Relaxed crystal structures

Ti2MnB2 (P4/mbm), relaxed in r2SCAN:
{"group": "P4/mbm", "cell": {"a": 5.752, "c": 3.123}, "sites": [["Mn", "2a", 0, 0, 0], ["Ti", "4h", 0.1828, 0.6828, 0.5], ["B", "4g", 0.3907, 0.8907, 0]]}

Y5BS4 (I4/m), relaxed in r2SCAN:
{"group": "I4/m", "cell": {"a": 8.731, "c": 5.502}, "sites": [["Y", "2a", 0, 0, 0], ["Y", "8h", 0.2199, 0.4066, 0], ["B", "2b", 0, 0, 0.5], ["S", "8h", 0.0955, 0.6972, 0]]}

Y5BS4 (C2/m), relaxed in r2SCAN:
{"group": "C2/m", "cell": {"a": 12.991, "b": 3.88, "c": 9.598, "beta": 119.66}, "sites": [["Y", "2c", 0, 0, 0.5], ["Y", "4i", 0.1851, 0, 0.2779], ["Y", "4i", 0.4099, 0, 0.0887], ["B", "2a", 0, 0, 0], ["S", "4i", 0.1962, 0, 0.7987], ["S", "4i", 0.3958, 0, 0.5925]]}
